Relaxed structures from a DFT study of a vacancy of Sn in free-standing monolayer 1T-SnSe2

They can include metastable forms and reference structures, such as a clean host or a free molecule. Learned potentials proposed many of the starting structures, and made any amorphous part.

A slab (Se72Sn35), relaxed in r2SCAN+rVV10:
107
Lattice="22.8928 0 0 -11.4464 19.8258 0 0 0 19" pbc="T T F"
Se 2.174 1.417 7.394
Se 5.876 1.153 7.662
Se 3.851 4.539 7.796
Se 7.693 4.465 7.842
Se -7.707 17.542 7.774
Se -3.782 17.623 7.812
Se 9.628 1.122 7.861
Se -0.116 4.432 7.915
Se 11.513 4.425 7.929
Se 1.895 7.755 7.903
Se 5.771 7.796 7.92
Se 9.576 7.762 7.95
Se -5.759 14.313 7.929
Se -1.916 14.314 7.933
Se 0.026 17.626 7.939
Se 13.44 1.093 7.991
Se 15.344 4.378 8.009
Se -1.917 7.709 7.99
Se 13.393 7.729 7.964
Se 17.212 7.68 7.986
Se -3.822 11.02 7.968
Se -0.014 11.028 7.966
Se 3.816 11.043 7.983
Se 15.256 11.04 7.964
Se 7.661 11.104 8.026
Se 11.445 11.085 8.013
Se 1.91 14.326 8.007
Se 13.278 14.403 8.014
Se 21.16 0.581 8.099
Se 17.312 1.032 8.143
Se 19.196 4.266 8.105
Se 5.705 14.336 8.11
Se 3.839 17.598 8.074
Se 9.542 14.512 8.205
Se 7.587 17.528 8.245
Se 11.196 18.662 8.382
Sn 3.766 0.136 8.959
Sn 1.892 3.24 9.261
Sn 5.722 3.335 9.321
Sn 7.62 0.044 9.358
Sn 9.557 3.323 9.446
Sn -5.697 16.588 9.379
Sn 11.446 0.018 9.507
Sn 13.388 3.307 9.547
Sn 0.055 6.613 9.507
Sn 3.834 6.614 9.455
Sn 7.644 6.623 9.482
Sn 11.469 6.62 9.516
Sn -5.708 9.913 9.544
Sn 1.912 9.912 9.524
Sn 13.357 9.927 9.545
Sn -7.625 13.222 9.544
Sn -3.816 13.239 9.522
Sn -0.013 13.224 9.544
Sn -1.913 16.545 9.468
Sn 17.225 3.258 9.648
Sn -3.777 6.596 9.596
Sn 15.292 6.597 9.552
Sn -1.9 9.916 9.554
Sn 5.726 9.921 9.553
Sn 9.543 9.927 9.573
Sn 3.793 13.204 9.614
Sn 11.402 13.251 9.649
Sn -9.406 16.469 9.639
Sn 1.883 16.529 9.584
Sn 3.824 19.811 9.637
Sn 7.601 13.225 9.68
Sn -1.777 3.379 9.808
Sn 5.661 16.5 9.761
Sn 7.683 19.726 9.862
Sn 9.376 16.576 10.028
Se -10.223 18.953 10.29
Se 3.82 2.113 10.806
Se -5.917 18.81 10.809
Se 0.158 2.079 10.915
Se 7.599 2.223 10.947
Se 1.949 5.426 10.975
Se 5.743 5.461 11.008
Se -3.851 15.484 11.033
Se -2.005 18.76 11.014
Se 11.43 2.222 11.075
Se 9.551 5.508 11.055
Se 13.369 5.522 11.113
Se -3.811 8.832 11.139
Se 0.022 8.81 11.107
Se 3.812 8.773 11.084
Se 7.638 8.791 11.114
Se 11.47 8.818 11.121
Se 15.279 8.83 11.113
Se -5.725 12.149 11.113
Se -1.929 12.135 11.116
Se 1.87 12.097 11.14
Se 13.382 12.151 11.138
Se -0.062 15.436 11.109
Se -7.55 15.498 11.133
Se 15.256 2.221 11.185
Se 17.201 5.519 11.161
Se -1.84 5.594 11.219
Se 5.679 12.053 11.194
Se 9.541 12.091 11.214
Se 3.723 15.391 11.235
Se 11.519 15.473 11.228
Se 1.816 18.736 11.15
Se 19.162 2.214 11.262
Se 5.596 18.733 11.309
Se 7.517 15.283 11.395
Se 9.25 18.606 11.606

A slab (Se72Sn35, charge +1, net moment 1 μB), relaxed in r2SCAN+rVV10:
107
Lattice="22.8928 0 0 -11.4464 19.8258 0 0 0 19" pbc="T T F"
Se 2.183 1.439 7.533
Se 5.831 1.149 7.774
Se 9.602 1.108 7.912
Se 7.68 4.444 7.899
Se 3.828 4.455 7.891
Se -7.728 17.594 7.87
Se -3.81 17.626 7.89
Se 13.436 1.082 8.014
Se -0.058 4.436 8.009
Se 11.51 4.41 7.958
Se 15.348 4.365 8.034
Se -1.915 7.705 8.034
Se 1.891 7.731 7.972
Se 5.745 7.748 7.958
Se 9.571 7.745 7.977
Se 13.391 7.715 7.991
Se 17.21 7.676 8.021
Se -3.834 11.021 8.007
Se -0.021 11.018 8.004
Se 3.809 11.032 8.016
Se 15.247 11.041 8.001
Se 11.439 11.07 8.043
Se -5.778 14.326 7.983
Se -1.931 14.315 7.976
Se 1.903 14.316 8.032
Se 0.014 17.619 7.976
Se 21.131 0.845 8.149
Se 19.195 4.275 8.13
Se 7.648 11.069 8.051
Se 5.717 14.324 8.14
Se 13.263 14.406 8.053
Se 3.843 17.596 8.089
Se 17.319 1.02 8.162
Se 11.497 19.209 8.249
Se 9.524 14.472 8.258
Se 7.656 17.524 8.277
Sn 3.807 0.116 9.179
Sn 7.635 0.03 9.441
Sn 5.748 3.335 9.426
Sn 11.452 0.007 9.542
Sn 1.895 3.322 9.484
Sn 9.57 3.313 9.492
Sn 3.826 6.626 9.523
Sn 7.652 6.613 9.522
Sn 11.473 6.605 9.544
Sn -1.918 16.533 9.523
Sn -5.703 16.567 9.471
Sn 13.394 3.297 9.572
Sn -3.78 6.592 9.636
Sn 0.028 6.626 9.591
Sn 15.294 6.587 9.582
Sn -5.715 9.907 9.583
Sn -1.913 9.916 9.595
Sn 1.899 9.912 9.572
Sn 5.711 9.901 9.582
Sn 9.543 9.905 9.603
Sn 13.358 9.907 9.576
Sn -3.826 13.23 9.569
Sn -0.023 13.217 9.579
Sn 3.778 13.194 9.642
Sn 15.257 13.217 9.589
Sn 1.873 16.516 9.609
Sn 17.233 3.259 9.673
Sn 7.577 13.171 9.723
Sn 11.409 13.215 9.686
Sn -9.448 16.484 9.669
Sn 3.822 19.803 9.662
Sn -1.774 3.334 9.812
Sn 5.641 16.489 9.761
Sn 7.657 19.709 9.882
Sn 9.289 16.442 10.121
Se -10.219 19.046 10.357
Se 3.844 2.14 10.947
Se -5.877 18.787 10.939
Se 7.624 2.212 11.025
Se 0.17 2.168 11.09
Se 11.445 2.208 11.11
Se 1.964 5.498 11.103
Se 5.742 5.479 11.069
Se 9.555 5.498 11.095
Se 13.371 5.506 11.142
Se 3.811 8.786 11.137
Se 7.631 8.784 11.144
Se 15.273 8.817 11.15
Se -0.061 15.427 11.149
Se -3.855 15.469 11.099
Se -1.981 18.746 11.076
Se 15.272 2.2 11.208
Se 17.198 5.504 11.197
Se -3.82 8.83 11.18
Se 0.008 8.822 11.166
Se 11.466 8.804 11.152
Se 5.664 12.035 11.23
Se -5.738 12.149 11.158
Se -1.935 12.132 11.159
Se 1.863 12.096 11.179
Se 13.374 12.134 11.18
Se -7.594 15.509 11.182
Se 1.837 18.722 11.179
Se 19.165 2.183 11.288
Se -1.861 5.567 11.256
Se 9.532 12.079 11.252
Se 3.716 15.383 11.255
Se 11.507 15.463 11.266
Se 5.616 18.695 11.336
Se 7.442 15.243 11.467
Se 9.412 18.616 11.466

A slab (Se72Sn35, charge +1, net moment 1 μB), relaxed in r2SCAN+rVV10:
107
Lattice="22.8928 0 0 -11.4464 19.8258 0 0 0 19" pbc="T T F"
Se 2.14 1.242 7.273
Se 5.851 1.098 7.612
Se 3.872 4.527 7.62
Se -7.712 17.451 7.74
Se 9.62 1.101 7.836
Se -0.192 4.429 7.757
Se 7.669 4.433 7.784
Se 1.901 7.761 7.799
Se 5.758 7.785 7.849
Se -3.777 17.596 7.781
Se 11.476 4.407 7.914
Se 18.976 4.409 7.941
Se -1.955 7.728 7.893
Se 9.55 7.74 7.919
Se 13.35 7.71 7.942
Se 17.145 7.71 7.928
Se -3.825 11.009 7.915
Se 0.001 11.036 7.899
Se 15.248 10.993 7.924
Se 3.844 11.068 7.932
Se 13.301 14.229 7.928
Se -5.734 14.269 7.878
Se -1.888 14.308 7.89
Se 0.062 17.624 7.919
Se 13.454 1.092 7.997
Se 15.276 4.373 7.998
Se 11.42 11.044 7.998
Se 7.667 11.107 8.006
Se 1.953 14.344 7.971
Se 5.778 14.401 8.093
Se 3.915 17.632 8.088
Se 17.379 1.044 8.225
Se 9.587 14.531 8.225
Se 7.769 17.704 8.325
Se 21.474 0.97 8.586
Se 11.576 18.117 8.583
Sn 3.754 0.055 8.925
Sn 1.922 3.229 8.933
Sn 5.701 3.294 9.232
Sn 7.614 0.008 9.319
Sn 3.811 6.594 9.335
Sn -5.687 16.536 9.348
Sn 9.519 3.299 9.417
Sn 0.03 6.638 9.368
Sn 7.614 6.599 9.425
Sn -1.89 16.528 9.436
Sn 11.445 0.002 9.49
Sn -2.034 3.525 9.513
Sn 11.427 6.6 9.503
Sn 15.24 6.606 9.532
Sn -3.849 6.666 9.511
Sn -5.725 9.915 9.506
Sn -1.896 9.93 9.482
Sn 1.92 9.929 9.452
Sn 5.721 9.914 9.505
Sn 13.338 9.899 9.53
Sn -7.601 13.163 9.499
Sn -3.797 13.223 9.472
Sn 0.016 13.229 9.498
Sn -9.415 16.305 9.494
Sn 13.333 3.301 9.553
Sn 17.129 3.293 9.649
Sn 9.522 9.9 9.559
Sn 3.829 13.23 9.578
Sn 11.413 13.192 9.644
Sn 1.924 16.53 9.571
Sn 7.631 13.234 9.673
Sn 3.829 19.821 9.667
Sn 5.742 16.535 9.764
Sn 9.52 16.6 10.07
Sn 7.689 19.774 10.07
Se -0.136 1.71 10.419
Se -10.032 18.858 10.413
Se 3.676 2.122 10.672
Se 1.856 5.295 10.783
Se -5.934 18.787 10.767
Se 7.53 2.195 10.901
Se 5.666 5.424 10.909
Se 9.491 5.48 11.026
Se 3.776 8.72 11.004
Se 0.023 8.786 11.014
Se -3.83 15.46 10.998
Se -2.009 18.739 10.987
Se 11.381 2.202 11.066
Se 13.33 5.516 11.108
Se -1.859 5.6 11.082
Se 17.175 5.556 11.126
Se -3.805 8.836 11.088
Se 7.598 8.758 11.076
Se 11.442 8.789 11.109
Se 15.267 8.818 11.095
Se -5.701 12.122 11.081
Se -1.906 12.123 11.064
Se 1.892 12.092 11.087
Se 13.399 12.102 11.119
Se -7.53 15.423 11.064
Se -0.033 15.427 11.078
Se 1.822 18.729 11.148
Se 15.217 2.231 11.209
Se 5.683 12.045 11.158
Se 9.541 12.068 11.212
Se 3.772 15.4 11.212
Se 19.151 2.375 11.259
Se 11.634 15.403 11.251
Se 7.569 15.305 11.382
Se 5.589 18.732 11.38
Se 9.299 18.588 11.727

A slab (Se72Sn35, charge +1, net moment 1 μB), relaxed in r2SCAN+rVV10:
107
Lattice="22.8928 0 0 -11.4464 19.8258 0 0 0 19" pbc="T T F"
Se 20.901 1.221 7.374
Se 19.032 4.54 7.69
Se 0.19 4.522 7.791
Se 17.097 0.999 7.865
Se 15.214 4.412 7.919
Se -1.898 7.815 7.908
Se 13.233 1.105 7.993
Se 3.926 4.449 8.029
Se 1.969 7.785 8.002
Se 17.137 7.792 7.97
Se 7.627 4.374 8.124
Se 11.419 4.399 8.07
Se 5.761 7.737 8.071
Se 9.546 7.706 8.103
Se 13.337 7.732 8.07
Se 7.659 11.017 8.127
Se -3.842 11.1 8.096
Se 0.011 11.09 8.079
Se 3.839 11.06 8.109
Se 7.666 17.464 8.114
Se 9.448 1.071 8.175
Se 11.456 11.051 8.202
Se 15.23 11.087 8.165
Se 5.743 14.334 8.189
Se -1.933 14.371 8.191
Se 1.916 14.353 8.175
Se -0.016 17.621 8.204
Se 3.874 17.581 8.197
Se 5.545 1.048 8.287
Se 9.604 14.349 8.289
Se -5.785 14.388 8.263
Se -3.899 17.634 8.278
Se 13.297 14.41 8.378
Se -7.785 17.661 8.423
Se 1.468 1.078 8.567
Sn 19.328 0.13 9.019
Sn -1.852 3.292 9.001
Se 11.332 18.019 9.072
Sn 17.22 3.336 9.336
Sn 15.144 0.076 9.45
Sn -3.792 6.613 9.424
Sn -0.01 6.672 9.456
Sn 13.366 3.321 9.584
Sn 2.01 3.507 9.561
Sn 15.286 6.615 9.556
Sn 3.843 6.667 9.619
Sn -1.914 9.95 9.601
Sn 1.907 9.946 9.641
Sn 11.396 0 9.724
Sn 5.729 3.299 9.736
Sn 9.538 3.3 9.698
Sn 7.641 6.598 9.674
Sn 11.462 6.595 9.661
Sn -5.718 9.917 9.652
Sn 5.729 9.912 9.681
Sn 9.557 9.876 9.72
Sn 13.364 9.898 9.724
Sn 7.645 13.145 9.747
Sn -0.008 13.24 9.731
Sn 3.823 13.216 9.743
Sn 7.559 0.005 9.823
Sn -3.837 13.243 9.763
Sn 15.251 13.208 9.845
Sn -1.937 16.533 9.809
Sn 1.912 16.518 9.783
Sn 5.773 16.474 9.814
Sn 11.441 13.18 9.906
Sn -5.784 16.541 9.903
Sn 9.475 16.427 9.975
Sn -7.772 19.818 10.033
Sn 13.306 16.477 10.114
Se 0.124 1.759 10.444
Se 19.219 2.234 10.73
Se -1.846 5.334 10.865
Se 15.401 2.182 11.044
Se 17.233 5.448 11.016
Se 1.854 5.586 11.15
Se -3.775 8.719 11.131
Se -0.022 8.789 11.145
Se 11.508 2.215 11.236
Se 5.702 5.538 11.244
Se 13.424 5.472 11.18
Se 15.302 8.749 11.222
Se 3.798 8.81 11.231
Se 7.636 2.234 11.334
Se 3.733 2.353 11.33
Se 9.558 5.497 11.256
Se 11.47 8.745 11.282
Se 7.622 8.777 11.263
Se -5.692 12.045 11.328
Se -1.908 12.093 11.275
Se 1.9 12.104 11.283
Se 5.711 12.059 11.305
Se 2.024 18.789 11.254
Se 9.508 12.002 11.366
Se 13.37 12.032 11.404
Se 7.596 15.22 11.421
Se -3.818 15.416 11.399
Se 0.003 15.429 11.352
Se 3.821 15.415 11.354
Se -1.898 18.749 11.367
Se 8.428 18.752 11.392
Se -7.596 15.335 11.524
Se 6.085 18.526 11.546
Se -5.749 18.753 11.492
Se 11.371 15.299 11.606
Se -9.591 18.664 11.626

A slab (Se72Sn35, charge +1, net moment 3 μB), relaxed in r2SCAN+rVV10:
107
Lattice="22.8928 0 0 -11.4464 19.8258 0 0 0 19" pbc="T T F"
Se 2.072 1.195 7.381
Se 5.759 1.085 7.625
Se 3.819 4.444 7.626
Se 7.647 4.415 7.727
Se -0.1 4.461 7.724
Se -7.633 17.508 7.722
Se 9.575 1.087 7.776
Se 11.461 4.399 7.828
Se 18.958 4.431 7.847
Se -1.952 7.725 7.827
Se 1.903 7.745 7.759
Se 5.729 7.748 7.778
Se 9.54 7.726 7.828
Se 17.145 7.706 7.849
Se -3.816 11.013 7.844
Se -0.002 11.035 7.833
Se 15.247 10.994 7.849
Se 13.317 14.201 7.847
Se -5.731 14.271 7.826
Se -1.889 14.305 7.832
Se -3.787 17.6 7.756
Se 13.436 1.078 7.912
Se 15.275 4.372 7.908
Se 13.345 7.704 7.854
Se 11.424 11.042 7.908
Se 3.844 11.069 7.859
Se 7.652 11.096 7.914
Se 1.952 14.343 7.903
Se 0.063 17.619 7.857
Se 5.786 14.404 8.022
Se 3.922 17.633 8.021
Se 17.371 1.028 8.151
Se 9.575 14.529 8.152
Se 7.825 17.734 8.285
Se 21.683 0.993 8.609
Se 11.707 18.281 8.608
Sn 1.89 3.277 9.087
Sn -7.663 19.823 9.086
Sn 5.702 3.291 9.226
Sn 9.519 3.295 9.345
Sn 0.015 6.648 9.335
Sn 3.8 6.603 9.304
Sn 7.614 6.596 9.346
Sn -5.681 16.514 9.333
Sn -3.828 19.814 9.302
Sn -2.039 3.535 9.415
Sn 11.425 6.596 9.413
Sn 15.237 6.604 9.447
Sn 19.036 6.67 9.435
Sn -1.903 9.929 9.414
Sn 1.915 9.93 9.394
Sn 5.716 9.91 9.423
Sn 13.338 9.893 9.447
Sn 17.165 9.91 9.436
Sn -3.799 13.212 9.413
Sn 0.012 13.224 9.433
Sn 15.294 13.15 9.434
Sn -9.404 16.292 9.413
Sn -1.888 16.518 9.391
Sn -0.006 19.821 9.421
Sn 13.332 3.3 9.463
Sn 9.524 9.896 9.464
Sn 3.825 13.225 9.507
Sn 1.92 16.525 9.505
Sn 15.263 0.001 9.588
Sn 17.131 3.297 9.556
Sn 7.632 13.217 9.591
Sn 11.421 13.188 9.556
Sn 5.728 16.524 9.7
Sn 9.485 16.554 10.045
Sn 7.633 19.763 10.042
Se -0.059 1.768 10.497
Se -9.942 18.894 10.498
Se 3.709 2.141 10.734
Se 1.87 5.377 10.823
Se -5.854 18.755 10.821
Se 7.554 2.184 10.862
Se 5.67 5.448 10.864
Se 9.489 5.478 10.947
Se 3.79 8.74 10.949
Se -1.982 18.737 10.947
Se 11.382 2.197 10.986
Se 13.323 5.515 11.02
Se 17.169 5.55 11.044
Se -1.889 5.602 11.017
Se -3.808 8.826 11.019
Se 0.009 8.794 10.964
Se 7.595 8.758 10.988
Se 11.438 8.78 11.021
Se 15.25 8.804 11.019
Se -5.706 12.115 11.018
Se -1.903 12.118 11.002
Se 1.893 12.096 11.022
Se 13.392 12.094 11.044
Se -7.54 15.389 11.015
Se -3.826 15.436 10.962
Se -0.024 15.417 11.021
Se 15.223 2.226 11.122
Se 5.689 12.048 11.079
Se 9.54 12.07 11.123
Se 3.76 15.388 11.146
Se 1.833 18.728 11.077
Se 19.123 2.345 11.187
Se 11.593 15.388 11.187
Se 7.546 15.295 11.331
Se 5.573 18.714 11.33
Se 9.375 18.63 11.619

A slab (Se72Sn35, charge +2), relaxed in HSE06:
107
Lattice="22.9362 0 0 -11.4681 19.8634 0 0 0 19" pbc="T T F"
Se 5.971 1.189 7.532
Se 3.968 4.518 7.603
Se -0.022 4.304 7.748
Se 19.037 4.432 7.745
Se 7.74 4.482 7.74
Se 1.937 1.067 7.783
Se 9.645 1.115 7.769
Se 13.376 1.098 7.842
Se 17.108 1.081 7.814
Se 11.504 4.447 7.814
Se 15.266 4.429 7.821
Se -1.923 7.698 7.818
Se 1.91 7.711 7.799
Se 17.183 7.749 7.829
Se 5.776 7.791 7.811
Se 9.586 7.778 7.845
Se 13.377 7.756 7.844
Se 13.281 14.346 7.827
Se -7.739 17.629 7.789
Se -3.803 17.648 7.77
Se 20.967 0.994 7.925
Se -3.835 11.033 7.87
Se -0.009 11.021 7.872
Se 3.82 11.042 7.898
Se 7.661 11.096 7.921
Se 11.45 11.075 7.899
Se 15.269 11.064 7.857
Se -5.772 14.343 7.85
Se -1.921 14.328 7.866
Se 1.913 14.328 7.911
Se 0.02 17.642 7.862
Se 3.847 17.631 7.923
Se 5.742 14.352 7.978
Se 9.576 14.458 8.041
Se 7.746 17.591 8.056
Se 11.524 18.288 8.711
Sn 4.058 0.19 8.913
Sn 2.12 3.325 9.014
Sn 20.892 3.236 9.208
Sn 5.841 3.378 9.234
Sn 7.727 0.024 9.273
Sn 9.606 3.333 9.346
Sn 0.001 6.551 9.324
Sn 3.856 6.636 9.313
Sn -5.718 16.584 9.331
Sn 11.483 0.005 9.404
Sn 15.248 0.009 9.43
Sn 19.014 0.088 9.352
Sn 13.374 3.32 9.402
Sn 17.147 3.326 9.373
Sn 11.481 6.638 9.41
Sn 15.285 6.636 9.399
Sn 19.097 6.599 9.362
Sn 7.678 6.655 9.371
Sn -1.909 9.899 9.422
Sn 1.896 9.901 9.426
Sn 5.727 9.932 9.447
Sn 13.377 9.934 9.426
Sn 17.204 9.923 9.42
Sn -7.634 13.227 9.424
Sn -3.819 13.236 9.434
Sn 13.373 16.4 9.356
Sn -1.906 16.545 9.399
Sn 9.551 9.933 9.463
Sn -0.011 13.221 9.457
Sn 3.794 13.221 9.503
Sn 11.423 13.204 9.515
Sn 1.895 16.535 9.465
Sn 5.694 16.539 9.548
Sn 7.61 13.223 9.55
Sn 9.466 16.508 9.772
Se 3.903 2.204 10.702
Se -5.852 18.864 10.745
Se 7.652 2.215 10.842
Se 1.918 5.323 10.789
Se 19.051 2.253 10.938
Se -1.864 5.347 10.861
Se 5.745 5.501 10.872
Se 9.56 5.52 10.942
Se 17.201 5.523 10.945
Se -1.953 18.775 10.933
Se -0.016 1.809 11.046
Se 11.459 2.22 10.956
Se 15.276 2.221 10.974
Se 13.386 5.53 10.969
Se -0.002 8.729 10.952
Se -3.81 8.778 10.969
Se 3.8 8.753 10.966
Se 7.641 8.814 10.998
Se 11.481 8.843 11.001
Se 15.293 8.847 10.982
Se -1.928 12.113 11.002
Se 1.878 12.091 11.028
Se -5.745 12.16 10.998
Se 13.398 12.183 11.005
Se -0.04 15.444 11.008
Se -3.869 15.49 10.953
Se -7.682 15.561 10.963
Se 1.898 18.763 11.007
Se 5.774 18.786 11.026
Se 11.451 19.395 10.969
Se 5.696 12.092 11.071
Se 9.546 12.126 11.086
Se 3.774 15.437 11.075
Se 11.519 15.476 11.123
Se 7.554 15.387 11.202
Se 9.249 18.739 11.468

A slab (Se72Sn35, charge +1, net moment 1 μB), relaxed in HSE06:
107
Lattice="22.9362 0 0 -11.4681 19.8634 0 0 0 19" pbc="T T F"
Se 2.199 1.45 7.506
Se 5.867 1.164 7.754
Se 9.633 1.115 7.923
Se 3.836 4.468 7.902
Se 7.702 4.46 7.913
Se -7.733 17.626 7.86
Se -3.806 17.661 7.888
Se 13.466 1.083 8.042
Se 11.536 4.42 7.982
Se -0.057 4.456 8.004
Se -1.923 7.724 8.041
Se 13.413 7.729 8.016
Se 17.237 7.692 8.039
Se 1.897 7.754 7.981
Se 5.759 7.764 7.981
Se 9.59 7.761 8.007
Se -3.847 11.045 8.018
Se -0.023 11.042 8.019
Se 3.817 11.054 8.041
Se 15.269 11.061 8.016
Se -1.936 14.342 7.988
Se -5.795 14.356 7.988
Se 0.019 17.654 7.994
Se 19.23 4.282 8.149
Se 15.379 4.37 8.061
Se 7.658 11.086 8.087
Se 11.455 11.093 8.073
Se 1.906 14.343 8.057
Se 13.277 14.437 8.059
Se 3.846 17.626 8.123
Se 21.149 0.832 8.157
Se 17.354 1.01 8.2
Se 5.723 14.347 8.18
Se 11.55 19.316 8.178
Se 9.523 14.494 8.303
Se 7.655 17.541 8.322
Sn 3.844 0.123 9.118
Sn 7.661 0.033 9.423
Sn 5.761 3.347 9.414
Sn 11.477 0.007 9.549
Sn 1.893 3.336 9.47
Sn 9.591 3.322 9.495
Sn 3.832 6.639 9.522
Sn 7.665 6.625 9.534
Sn -5.706 16.603 9.45
Sn -1.92 16.566 9.518
Sn 13.423 3.303 9.585
Sn -3.787 6.607 9.634
Sn 0.029 6.64 9.58
Sn 11.495 6.617 9.558
Sn 15.324 6.598 9.59
Sn -5.728 9.928 9.583
Sn -1.918 9.935 9.591
Sn 1.902 9.929 9.574
Sn 5.718 9.915 9.597
Sn 9.557 9.921 9.623
Sn 13.382 9.926 9.584
Sn -0.026 13.241 9.582
Sn 15.283 13.244 9.581
Sn -3.833 13.256 9.565
Sn -9.462 16.511 9.645
Sn 1.872 16.546 9.622
Sn 17.27 3.261 9.686
Sn 3.779 13.214 9.659
Sn 11.421 13.241 9.702
Sn 3.828 19.839 9.682
Sn -1.772 3.35 9.807
Sn 7.582 13.184 9.75
Sn 5.637 16.514 9.789
Sn 7.664 19.729 9.913
Sn 9.277 16.452 10.166
Se -10.248 19.042 10.268
Se 3.848 2.117 10.899
Se -5.884 18.828 10.893
Se 7.634 2.212 11
Se 0.173 2.197 11.061
Se 11.465 2.213 11.103
Se 1.972 5.513 11.079
Se 5.75 5.482 11.056
Se 9.573 5.506 11.091
Se 13.4 5.518 11.139
Se 0.005 8.837 11.146
Se 3.815 8.8 11.129
Se 7.643 8.796 11.147
Se 15.304 8.839 11.139
Se -5.753 12.182 11.138
Se -1.944 12.155 11.142
Se -3.868 15.501 11.075
Se -0.07 15.455 11.139
Se -1.988 18.782 11.057
Se 15.303 2.205 11.208
Se 17.236 5.517 11.187
Se -1.866 5.589 11.234
Se 11.491 8.823 11.152
Se -3.829 8.854 11.163
Se 5.666 12.049 11.237
Se 1.858 12.115 11.172
Se 13.402 12.168 11.167
Se 11.535 15.499 11.248
Se -7.613 15.553 11.156
Se 1.835 18.756 11.178
Se 19.209 2.184 11.277
Se 9.547 12.097 11.26
Se 3.71 15.406 11.261
Se 5.615 18.722 11.348
Se 7.434 15.252 11.494
Se 9.429 18.638 11.467

A slab (Se72Sn35), relaxed in HSE06:
107
Lattice="22.9362 0 0 -11.4681 19.8634 0 0 0 19" pbc="T T F"
Se 2.16 1.391 7.401
Se 5.923 1.16 7.652
Se 3.86 4.532 7.806
Se -7.715 17.566 7.809
Se -3.782 17.647 7.829
Se 9.655 1.116 7.879
Se -0.124 4.45 7.926
Se 7.713 4.469 7.857
Se 1.897 7.765 7.912
Se 5.778 7.795 7.939
Se 13.468 1.085 8.014
Se 11.54 4.426 7.951
Se 15.376 4.378 8.034
Se -1.93 7.722 8.009
Se 13.416 7.738 7.993
Se 17.237 7.694 8.011
Se 9.595 7.77 7.975
Se -3.839 11.039 7.995
Se -0.022 11.042 7.984
Se 3.818 11.051 8.002
Se 15.277 11.06 7.998
Se -5.781 14.335 7.964
Se -1.927 14.333 7.958
Se 1.907 14.341 8.03
Se 0.024 17.65 7.961
Se 21.177 0.507 8.087
Se 19.236 4.276 8.135
Se 7.668 11.107 8.056
Se 11.464 11.102 8.051
Se 5.704 14.34 8.14
Se 13.297 14.437 8.054
Se 3.836 17.615 8.097
Se 17.341 1.019 8.164
Se 9.542 14.512 8.245
Se 7.578 17.517 8.268
Se 11.171 18.618 8.367
Sn 3.817 0.146 8.905
Sn 1.876 3.224 9.25
Sn 5.733 3.34 9.315
Sn 7.647 0.035 9.358
Sn 9.579 3.322 9.45
Sn -5.7 16.619 9.387
Sn 11.473 0.008 9.515
Sn 0.059 6.622 9.502
Sn 3.835 6.611 9.452
Sn 7.657 6.624 9.488
Sn 11.49 6.623 9.527
Sn 1.912 9.92 9.524
Sn -3.826 13.258 9.538
Sn -1.915 16.569 9.476
Sn 13.416 3.303 9.556
Sn -3.792 6.612 9.604
Sn 15.32 6.6 9.563
Sn -5.724 9.93 9.559
Sn -1.907 9.929 9.56
Sn 5.728 9.921 9.562
Sn 9.555 9.933 9.59
Sn 13.378 9.937 9.564
Sn -7.643 13.242 9.57
Sn -0.016 13.24 9.55
Sn 3.792 13.212 9.624
Sn 1.881 16.55 9.593
Sn 3.832 19.834 9.645
Sn 17.261 3.249 9.658
Sn 7.599 13.226 9.702
Sn 11.409 13.263 9.68
Sn -9.423 16.477 9.675
Sn -1.789 3.42 9.838
Sn 5.657 16.514 9.778
Sn 7.702 19.737 9.854
Sn 9.361 16.57 10.052
Se -10.291 18.914 10.24
Se 3.823 2.086 10.768
Se -5.912 18.85 10.785
Se 0.135 2.111 10.897
Se 7.611 2.219 10.928
Se 1.955 5.428 10.952
Se 5.749 5.459 10.994
Se 9.568 5.507 11.048
Se -3.859 15.508 11.03
Se -2.004 18.789 11.007
Se 11.452 2.219 11.067
Se 13.394 5.523 11.109
Se 0.021 8.818 11.093
Se 3.812 8.772 11.072
Se 7.645 8.789 11.111
Se 11.489 8.823 11.122
Se 15.307 8.839 11.113
Se -3.822 8.851 11.136
Se -1.933 12.15 11.112
Se 1.868 12.106 11.132
Se -5.736 12.17 11.118
Se 13.405 12.168 11.145
Se -0.065 15.455 11.104
Se 1.819 18.761 11.146
Se 15.285 2.215 11.179
Se 19.197 2.198 11.245
Se 17.235 5.522 11.154
Se -1.852 5.632 11.221
Se 5.676 12.051 11.195
Se 9.546 12.091 11.223
Se 3.718 15.404 11.234
Se -7.56 15.526 11.15
Se 11.522 15.478 11.235
Se 5.601 18.755 11.302
Se 7.505 15.279 11.409
Se 9.25 18.61 11.599
